Relaxed structures: P63/mmc Ta4AlC3(0001) on Fm-3m Cu(111)

12 cells of Ta4AlC3(0001) on 19 of Cu(111), with [01-10] along [2-53]; the film is strained by +1.8% and +1.8% in the plane and −1.6% along its normal. The learned potential PET-MAD placed the film on the substrate, for up to three pairs of terminations. DFT then relaxed up to 6 Å on each side of the interface, with the rest of the substrate held and the rest of the film rigid, and the same atoms of each slab alone.

The interface (12 Al, 36 C, 114 Cu and 48 Ta atoms), relaxed in r2SCAN+rVV10:
210
Lattice="-1.262 -10.929 0 8.8338 -6.5574 0 0 0 35.84" pbc="T T F"
Cu 5.048 -14.577 6.879
Cu 7.572 -14.577 6.879
Cu 1.262 -12.391 6.879
Cu 3.787 -12.391 6.879
Cu 6.31 -12.391 6.879
Cu 0.001 -10.205 6.879
Cu 2.525 -10.205 6.879
Cu 5.048 -10.205 6.879
Cu 7.572 -10.205 6.879
Cu 1.263 -8.019 6.879
Cu 3.787 -8.019 6.879
Cu 6.31 -8.019 6.879
Cu 0.001 -5.834 6.879
Cu 2.525 -5.834 6.879
Cu 5.048 -5.834 6.879
Cu 7.572 -5.834 6.879
Cu 1.263 -3.648 6.879
Cu 3.787 -3.648 6.879
Cu 0.001 -1.462 6.879
Cu 7.572 -16.034 8.907
Cu 3.786 -13.849 8.907
Cu 6.31 -13.849 8.907
Cu 0 -11.663 8.907
Cu 2.524 -11.663 8.907
Cu 5.048 -11.663 8.907
Cu 7.572 -11.663 8.907
Cu 1.262 -9.477 8.907
Cu 3.786 -9.477 8.907
Cu 6.31 -9.477 8.907
Cu 0 -7.291 8.907
Cu 2.524 -7.291 8.907
Cu 5.048 -7.291 8.907
Cu 7.572 -7.291 8.907
Cu 1.262 -5.106 8.907
Cu 3.786 -5.106 8.907
Cu 6.31 -5.106 8.907
Cu 0 -2.92 8.907
Cu 2.524 -2.92 8.907
Cu 6.315 -15.298 10.939
Cu 2.529 -13.113 10.939
Cu 5.053 -13.113 10.939
Cu 7.577 -13.113 10.939
Cu -1.257 -10.927 10.939
Cu 1.267 -10.927 10.939
Cu 3.791 -10.927 10.939
Cu 6.315 -10.927 10.939
Cu 0.005 -8.741 10.939
Cu 2.529 -8.741 10.939
Cu 5.053 -8.741 10.939
Cu 7.577 -8.741 10.939
Cu 1.267 -6.555 10.939
Cu 3.791 -6.555 10.939
Cu 6.315 -6.555 10.939
Cu 0.005 -4.369 10.939
Cu 2.529 -4.369 10.939
Cu 5.053 -4.369 10.939
Cu 1.267 -2.184 10.939
Cu 6.327 -8.031 12.927
Cu 5.036 -5.825 12.934
Cu 7.587 -5.806 12.932
Cu 5.053 -14.53 12.974
Cu 7.58 -14.543 12.986
Cu 1.286 -12.394 13.041
Cu 3.794 -12.37 13.044
Cu 6.327 -12.363 13.013
Cu 0.014 -10.2 13.002
Cu 2.52 -10.213 13.036
Cu 5.054 -10.208 12.996
Cu 7.609 -10.214 12.974
Cu 1.249 -8.023 13.005
Cu 3.76 -8.037 12.959
Cu 0.013 -5.83 13.009
Cu 2.512 -5.845 12.98
Cu 1.292 -3.66 13.007
Cu 3.792 -3.637 13.006
Cu 0.043 -1.474 12.964
Cu 5.047 -7.331 14.878
Cu 7.604 -7.263 14.882
Cu 6.277 -5.079 14.902
Cu 7.545 -15.972 14.991
Cu 6.381 -9.488 14.965
Cu 2.504 -7.327 15.033
Cu 3.751 -5.154 14.991
Cu 0.044 -2.916 15.027
Cu 3.762 -13.861 15.082
Cu 6.297 -13.817 15.053
Cu 5.083 -11.662 15.108
Cu 7.607 -11.658 15.085
Cu 0.003 -11.619 15.066
Cu 1.248 -9.453 15.107
Cu 3.818 -9.498 15.051
Cu -0.018 -7.274 15.094
Cu 1.26 -5.134 15.089
Cu 2.516 -2.935 15.116
Cu 2.532 -11.657 15.166
Cu 6.295 -6.572 16.794
Cu 7.447 -17.335 17.023
Cu 6.108 -15.312 17.023
Cu 5.25 -8.741 16.985
Cu 7.667 -8.576 16.974
Cu 3.882 -6.743 16.992
Cu 4.954 -4.557 17.044
Cu 2.472 -13.198 17.245
Cu 4.959 -13.182 17.175
Cu 7.494 -13.092 17.203
Cu 3.925 -10.932 17.225
Cu 1.224 -10.842 17.23
Cu 6.458 -10.829 17.154
Cu 2.661 -8.82 17.152
Cu -0.125 -8.707 17.165
Cu 1.319 -6.67 17.201
Cu 2.544 -4.512 17.167
Cu 0.089 -4.272 17.192
Cu 1.247 -2.043 17.171
Ta 6.365 -6.498 19.321
Ta 7.017 -14.862 19.369
Ta 3.826 -14.491 19.377
Ta 5.729 -11.983 19.388
Ta 2.573 -11.61 19.398
Ta -0.542 -11.245 19.369
Ta 7.633 -9.463 19.359
Ta 4.441 -9.084 19.364
Ta 1.311 -8.69 19.381
Ta 3.168 -6.13 19.361
Ta 0.048 -5.782 19.384
Ta 1.939 -3.231 19.386
C 5.31 -15.615 20.502
C 5.929 -10.147 20.531
C -0.371 -9.431 20.54
C 7.832 -7.604 20.49
C 4.679 -7.236 20.491
C 3.423 -4.319 20.539
C 7.195 -13.064 20.554
C 4.044 -12.695 20.559
C 0.897 -12.342 20.558
C 2.78 -9.79 20.555
C 1.522 -6.877 20.551
C 0.262 -3.958 20.551
Ta 6.766 -16.715 21.787
Ta 5.515 -13.808 21.806
Ta 2.362 -13.435 21.816
Ta 7.407 -11.245 21.804
Ta 4.258 -10.882 21.813
Ta 1.096 -10.514 21.813
Ta 6.149 -8.325 21.781
Ta 3 -7.961 21.8
Ta -0.165 -7.604 21.805
Ta 4.889 -5.427 21.785
Ta 1.731 -5.054 21.804
Ta 0.457 -2.134 21.8
C 6.99 -14.895 23.13
C 3.837 -14.532 23.132
C 5.729 -11.978 23.134
C 2.573 -11.609 23.137
C -0.589 -11.245 23.13
C 7.615 -9.421 23.128
C 4.47 -9.054 23.129
C 1.314 -8.691 23.133
C 6.358 -6.511 23.122
C 3.207 -6.144 23.13
C 0.048 -5.781 23.134
C 1.936 -3.231 23.133
Ta 5.306 -15.619 24.433
Ta 7.199 -13.069 24.433
Ta 4.044 -12.705 24.433
Ta 0.889 -12.34 24.433
Ta 5.937 -10.155 24.433
Ta 2.782 -9.79 24.433
Ta -0.373 -9.426 24.433
Ta 7.83 -7.604 24.433
Ta 4.675 -7.24 24.433
Ta 1.52 -6.876 24.433
Ta 3.413 -4.326 24.433
Ta 0.258 -3.961 24.433
C 6.777 -16.71 25.706
C 5.515 -13.796 25.706
C 2.36 -13.432 25.706
C 7.408 -11.246 25.706
C 4.253 -10.882 25.706
C 1.098 -10.518 25.706
C 6.146 -8.332 25.706
C 2.991 -7.967 25.706
C -0.164 -7.603 25.706
C 4.884 -5.417 25.706
C 1.729 -5.053 25.706
C 0.467 -2.139 25.706
Ta 6.987 -14.888 26.868
Ta 3.832 -14.523 26.868
Ta 5.725 -11.973 26.868
Ta 2.57 -11.609 26.868
Ta -0.585 -11.245 26.868
Ta 7.618 -9.423 26.868
Ta 4.463 -9.059 26.868
Ta 1.308 -8.694 26.868
Ta 6.356 -6.509 26.868
Ta 3.201 -6.144 26.868
Ta 0.046 -5.78 26.868
Ta 1.939 -3.23 26.868
Al 5.309 -15.613 29.032
Al 7.202 -13.063 29.032
Al 4.046 -12.698 29.032
Al 0.892 -12.334 29.032
Al 5.94 -10.148 29.032
Al 2.785 -9.784 29.032
Al -0.37 -9.42 29.032
Al 7.832 -7.598 29.032
Al 4.678 -7.234 29.032
Al 1.523 -6.87 29.032
Al 3.416 -4.32 29.032
Al 0.261 -3.955 29.032

The strained slab of P63/mmc Ta4AlC3(0001) alone (12 Al, 36 C and 48 Ta atoms), relaxed in r2SCAN+rVV10:
96
Lattice="-1.262 -10.929 0 8.8338 -6.5574 0 0 0 23.04" pbc="T T F"
Ta 6.979 -14.892 6.693
Ta 3.824 -14.527 6.693
Ta 5.717 -11.977 6.693
Ta 2.562 -11.613 6.693
Ta -0.593 -11.249 6.693
Ta 7.61 -9.427 6.693
Ta 4.455 -9.063 6.693
Ta 1.3 -8.699 6.693
Ta 6.348 -6.513 6.693
Ta 3.193 -6.149 6.693
Ta 0.038 -5.784 6.693
Ta 1.931 -3.234 6.693
C 5.301 -15.618 7.825
C 7.194 -13.068 7.825
C 4.039 -12.704 7.825
C 0.885 -12.339 7.825
C 5.932 -10.154 7.825
C 2.778 -9.789 7.825
C -0.377 -9.425 7.825
C 7.825 -7.603 7.825
C 4.67 -7.239 7.825
C 1.516 -6.875 7.825
C 3.408 -4.325 7.825
C 0.254 -3.961 7.825
Ta 6.775 -16.711 9.114
Ta 5.513 -13.796 9.114
Ta 2.358 -13.432 9.114
Ta 7.406 -11.246 9.114
Ta 4.251 -10.882 9.114
Ta 1.096 -10.518 9.114
Ta 6.144 -8.332 9.114
Ta 2.989 -7.968 9.114
Ta -0.166 -7.603 9.114
Ta 4.882 -5.417 9.114
Ta 1.727 -5.053 9.114
Ta 0.465 -2.139 9.114
C 6.986 -14.889 10.44
C 3.831 -14.525 10.44
C 5.724 -11.975 10.44
C 2.569 -11.61 10.44
C -0.586 -11.246 10.44
C 7.617 -9.425 10.44
C 4.462 -9.06 10.44
C 1.307 -8.696 10.44
C 6.355 -6.51 10.44
C 3.2 -6.146 10.44
C 0.045 -5.782 10.44
C 1.938 -3.231 10.44
Ta 5.305 -15.618 11.739
Ta 7.198 -13.068 11.739
Ta 4.043 -12.703 11.739
Ta 0.888 -12.339 11.739
Ta 5.936 -10.153 11.739
Ta 2.781 -9.789 11.739
Ta -0.374 -9.425 11.739
Ta 7.829 -7.603 11.739
Ta 4.674 -7.239 11.739
Ta 1.519 -6.874 11.739
Ta 3.412 -4.324 11.739
Ta 0.258 -3.96 11.739
C 6.776 -16.709 13.011
C 5.515 -13.795 13.011
C 2.36 -13.431 13.011
C 7.407 -11.245 13.011
C 4.253 -10.88 13.011
C 1.098 -10.516 13.011
C 6.146 -8.33 13.011
C 2.991 -7.966 13.011
C -0.164 -7.602 13.011
C 4.884 -5.416 13.011
C 1.729 -5.052 13.011
C 0.467 -2.137 13.011
Ta 6.987 -14.886 14.174
Ta 3.832 -14.522 14.174
Ta 5.725 -11.972 14.174
Ta 2.57 -11.607 14.174
Ta -0.585 -11.243 14.174
Ta 7.618 -9.422 14.174
Ta 4.463 -9.057 14.174
Ta 1.308 -8.693 14.174
Ta 6.356 -6.507 14.174
Ta 3.201 -6.143 14.174
Ta 0.046 -5.779 14.174
Ta 1.939 -3.229 14.174
Al 5.308 -15.611 16.337
Al 7.201 -13.061 16.337
Al 4.046 -12.697 16.337
Al 0.891 -12.333 16.337
Al 5.939 -10.147 16.337
Al 2.784 -9.783 16.337
Al -0.371 -9.418 16.337
Al 7.832 -7.597 16.337
Al 4.677 -7.233 16.337
Al 1.522 -6.868 16.337
Al 3.415 -4.318 16.337
Al 0.26 -3.954 16.337

The interface (12 Al, 36 C, 114 Cu and 48 Ta atoms), relaxed in r2SCAN+rVV10:
210
Lattice="-1.262 -10.929 0 8.8338 -6.5574 0 0 0 35.84" pbc="T T F"
Cu 5.048 -14.577 6.971
Cu 7.572 -14.577 6.971
Cu 1.262 -12.391 6.971
Cu 3.787 -12.391 6.971
Cu 6.31 -12.391 6.971
Cu 0.001 -10.205 6.971
Cu 2.525 -10.205 6.971
Cu 5.048 -10.205 6.971
Cu 7.572 -10.205 6.971
Cu 1.263 -8.019 6.971
Cu 3.787 -8.019 6.971
Cu 6.31 -8.019 6.971
Cu 0.001 -5.834 6.971
Cu 2.525 -5.834 6.971
Cu 5.048 -5.834 6.971
Cu 7.572 -5.834 6.971
Cu 1.263 -3.648 6.971
Cu 3.787 -3.648 6.971
Cu 0.001 -1.462 6.971
Cu 7.572 -16.034 8.998
Cu 3.786 -13.849 8.998
Cu 6.31 -13.849 8.998
Cu 0 -11.663 8.998
Cu 2.524 -11.663 8.998
Cu 5.048 -11.663 8.998
Cu 7.572 -11.663 8.998
Cu 1.262 -9.477 8.998
Cu 3.786 -9.477 8.998
Cu 6.31 -9.477 8.998
Cu 0 -7.291 8.998
Cu 2.524 -7.291 8.998
Cu 5.048 -7.291 8.998
Cu 7.572 -7.291 8.998
Cu 1.262 -5.106 8.998
Cu 3.786 -5.106 8.998
Cu 6.31 -5.106 8.998
Cu 0 -2.92 8.998
Cu 2.524 -2.92 8.998
Cu 6.315 -15.298 11.031
Cu 2.529 -13.113 11.031
Cu 5.053 -13.113 11.031
Cu 7.577 -13.113 11.031
Cu -1.257 -10.927 11.031
Cu 1.267 -10.927 11.031
Cu 3.791 -10.927 11.031
Cu 6.315 -10.927 11.031
Cu 0.005 -8.741 11.031
Cu 2.529 -8.741 11.031
Cu 5.053 -8.741 11.031
Cu 7.577 -8.741 11.031
Cu 1.267 -6.555 11.031
Cu 3.791 -6.555 11.031
Cu 6.315 -6.555 11.031
Cu 0.005 -4.369 11.031
Cu 2.529 -4.369 11.031
Cu 5.053 -4.369 11.031
Cu 1.267 -2.184 11.031
Cu 5.033 -10.213 13.033
Cu 7.598 -10.22 13.038
Cu 6.321 -8.007 13.025
Cu 7.58 -14.567 13.117
Cu 5.053 -14.546 13.098
Cu 1.25 -12.399 13.101
Cu 3.771 -12.39 13.088
Cu 6.32 -12.39 13.077
Cu -0.01 -10.198 13.109
Cu 2.493 -10.217 13.077
Cu 1.256 -8.025 13.108
Cu 3.778 -8.019 13.052
Cu 0.024 -5.849 13.097
Cu 2.543 -5.842 13.096
Cu 5.06 -5.804 13.065
Cu 7.581 -5.8 13.074
Cu 1.293 -3.664 13.086
Cu 3.795 -3.642 13.116
Cu 0.012 -1.461 13.061
Cu 6.314 -9.49 14.981
Cu 5.037 -7.282 15.02
Cu 7.568 -7.26 15.041
Cu 2.493 -11.679 15.149
Cu 5.052 -11.668 15.084
Cu 7.602 -11.674 15.108
Cu 3.749 -9.5 15.051
Cu 2.513 -7.321 15.15
Cu 6.307 -5.064 15.119
Cu 0.024 -2.93 15.062
Cu 7.561 -16.015 15.195
Cu 3.786 -13.835 15.189
Cu 6.33 -13.831 15.183
Cu -0.031 -11.649 15.157
Cu 1.237 -9.479 15.191
Cu 0.001 -7.299 15.223
Cu 1.283 -5.129 15.162
Cu 3.789 -5.117 15.161
Cu 2.524 -2.923 15.191
Cu 5.07 -8.781 16.956
Cu 7.531 -8.731 16.971
Cu 6.248 -6.587 17.046
Cu 3.831 -10.947 17.109
Cu 6.341 -10.87 17.068
Cu 5.077 -13.068 17.235
Cu 3.808 -6.652 17.167
Cu 5.013 -4.412 17.236
Cu 0.008 -4.307 17.169
Cu 1.198 -2.161 17.21
Cu 6.243 -15.291 17.292
Cu 2.531 -13.11 17.303
Cu 1.24 -10.96 17.251
Cu 2.59 -8.835 17.267
Cu 1.307 -6.59 17.312
Cu 8.707 -6.579 17.258
Cu 2.515 -4.383 17.26
Cu 7.597 -13.028 17.358
Cu -0.027 -8.781 17.403
Al 8.141 -9.01 19.249
Al 4.554 -8.422 19.242
Al 4.154 -14.051 19.322
Al 6.034 -11.707 19.286
Al 2.796 -11.138 19.297
Al -0.159 -10.712 19.334
Al 1.536 -8.149 19.35
Al 6.84 -5.92 19.284
Al 3.505 -5.563 19.31
Al 0.374 -5.392 19.325
Al 2.318 -2.785 19.321
Al 7.352 -14.453 19.362
Ta 5.645 -15.134 21.536
Ta 7.537 -12.596 21.536
Ta 4.375 -12.226 21.517
Ta 1.225 -11.858 21.534
Ta 6.272 -9.675 21.464
Ta 3.104 -9.306 21.514
Ta 8.175 -7.12 21.503
Ta 5.008 -6.748 21.495
Ta 1.852 -6.392 21.539
Ta 3.749 -3.842 21.535
Ta 0.602 -3.486 21.518
Ta -0.038 -8.943 21.557
C 7.106 -16.239 22.715
C 5.845 -13.314 22.715
C 2.696 -12.952 22.715
C 7.733 -10.759 22.687
C 4.592 -10.396 22.68
C 1.434 -10.04 22.72
C 6.479 -7.858 22.667
C 3.332 -7.488 22.7
C 0.171 -7.121 22.726
C 5.219 -4.941 22.709
C 2.064 -4.573 22.718
C 0.798 -1.663 22.705
Ta 7.312 -14.412 23.983
Ta 4.155 -14.045 23.976
Ta 6.046 -11.491 23.962
Ta 2.899 -11.134 23.97
Ta -0.268 -10.776 23.977
Ta 7.932 -8.95 23.954
Ta 4.795 -8.585 23.952
Ta 1.637 -8.221 23.98
Ta 6.679 -6.046 23.963
Ta 3.531 -5.675 23.972
Ta 0.368 -5.306 23.976
Ta 2.263 -2.759 23.976
C 5.635 -15.14 25.287
C 7.527 -12.59 25.287
C 4.373 -12.226 25.287
C 1.218 -11.862 25.287
C 6.266 -9.676 25.287
C 3.111 -9.312 25.287
C -0.044 -8.947 25.287
C 8.159 -7.126 25.287
C 5.004 -6.762 25.287
C 1.849 -6.397 25.287
C 3.742 -3.847 25.287
C 0.587 -3.483 25.287
Ta 7.109 -16.234 26.591
Ta 5.847 -13.319 26.591
Ta 2.692 -12.955 26.591
Ta 7.74 -10.769 26.591
Ta 4.585 -10.405 26.591
Ta 1.43 -10.04 26.591
Ta 6.478 -7.855 26.591
Ta 3.323 -7.49 26.591
Ta 0.168 -7.126 26.591
Ta 5.216 -4.94 26.591
Ta 2.061 -4.576 26.591
Ta 0.799 -1.661 26.591
C 7.318 -14.409 27.858
C 4.163 -14.044 27.858
C 6.056 -11.494 27.858
C 2.901 -11.13 27.858
C -0.254 -10.765 27.858
C 7.949 -8.944 27.858
C 4.794 -8.58 27.858
C 1.639 -8.215 27.858
C 6.687 -6.03 27.858
C 3.532 -5.665 27.858
C 0.377 -5.301 27.858
C 2.27 -2.751 27.858
Ta 5.636 -15.134 29.027
Ta 7.529 -12.584 29.027
Ta 4.374 -12.219 29.027
Ta 1.219 -11.855 29.027
Ta 6.267 -9.669 29.027
Ta 3.112 -9.305 29.027
Ta -0.043 -8.941 29.027
Ta 8.16 -7.119 29.027
Ta 5.005 -6.755 29.027
Ta 1.85 -6.391 29.027
Ta 3.743 -3.841 29.027
Ta 0.588 -3.476 29.027

The strained slab of P63/mmc Ta4AlC3(0001) alone (12 Al, 36 C and 48 Ta atoms), relaxed in r2SCAN+rVV10:
96
Lattice="-1.262 -10.929 0 8.8338 -6.5574 0 0 0 23.04" pbc="T T F"
Al 7.33 -14.411 6.636
Al 4.176 -14.047 6.635
Al 6.07 -11.493 6.635
Al 2.913 -11.129 6.635
Al -0.24 -10.764 6.635
Al 7.962 -8.947 6.635
Al 4.806 -8.581 6.636
Al 1.652 -8.217 6.636
Al 6.699 -6.027 6.635
Al 3.545 -5.665 6.635
Al 0.389 -5.299 6.635
Al 2.282 -2.751 6.636
Ta 5.644 -15.139 8.838
Ta 7.536 -12.589 8.837
Ta 4.382 -12.224 8.836
Ta 1.227 -11.86 8.837
Ta 6.275 -9.674 8.837
Ta 3.12 -9.31 8.837
Ta -0.035 -8.946 8.837
Ta 8.168 -7.124 8.836
Ta 5.013 -6.76 8.837
Ta 1.858 -6.396 8.836
Ta 3.751 -3.845 8.837
Ta 0.596 -3.481 8.838
C 7.117 -16.232 10.025
C 5.854 -13.317 10.025
C 2.7 -12.953 10.024
C 7.747 -10.767 10.025
C 4.593 -10.403 10.024
C 1.438 -10.039 10.025
C 6.486 -7.853 10.024
C 3.331 -7.488 10.025
C 0.176 -7.124 10.024
C 5.224 -4.938 10.025
C 2.069 -4.574 10.025
C 0.807 -1.659 10.025
Ta 7.322 -14.412 11.29
Ta 4.167 -14.048 11.29
Ta 6.06 -11.498 11.29
Ta 2.905 -11.134 11.29
Ta -0.25 -10.769 11.29
Ta 7.953 -8.948 11.29
Ta 4.798 -8.584 11.29
Ta 1.643 -8.219 11.29
Ta 6.691 -6.034 11.29
Ta 3.536 -5.669 11.29
Ta 0.381 -5.305 11.29
Ta 2.274 -2.755 11.29
C 5.643 -15.14 12.599
C 7.535 -12.59 12.599
C 4.381 -12.225 12.599
C 1.226 -11.861 12.599
C 6.274 -9.675 12.599
C 3.119 -9.311 12.599
C -0.036 -8.947 12.599
C 8.166 -7.125 12.599
C 5.011 -6.761 12.599
C 1.857 -6.397 12.599
C 3.75 -3.846 12.599
C 0.595 -3.482 12.599
Ta 7.117 -16.233 13.903
Ta 5.855 -13.318 13.903
Ta 2.7 -12.954 13.903
Ta 7.748 -10.768 13.903
Ta 4.593 -10.404 13.903
Ta 1.438 -10.04 13.903
Ta 6.486 -7.854 13.903
Ta 3.331 -7.489 13.903
Ta 0.176 -7.125 13.903
Ta 5.224 -4.939 13.903
Ta 2.069 -4.575 13.903
Ta 0.807 -1.661 13.903
C 7.326 -14.408 15.171
C 4.171 -14.043 15.171
C 6.064 -11.493 15.171
C 2.909 -11.129 15.171
C -0.246 -10.765 15.171
C 7.957 -8.943 15.171
C 4.802 -8.579 15.171
C 1.647 -8.215 15.171
C 6.695 -6.029 15.171
C 3.54 -5.665 15.171
C 0.385 -5.3 15.171
C 2.278 -2.75 15.171
Ta 5.644 -15.133 16.34
Ta 7.537 -12.583 16.34
Ta 4.382 -12.219 16.34
Ta 1.227 -11.854 16.34
Ta 6.275 -9.668 16.34
Ta 3.12 -9.304 16.34
Ta -0.035 -8.94 16.34
Ta 8.168 -7.118 16.34
Ta 5.013 -6.754 16.34
Ta 1.858 -6.39 16.34
Ta 3.751 -3.84 16.34
Ta 0.596 -3.475 16.34
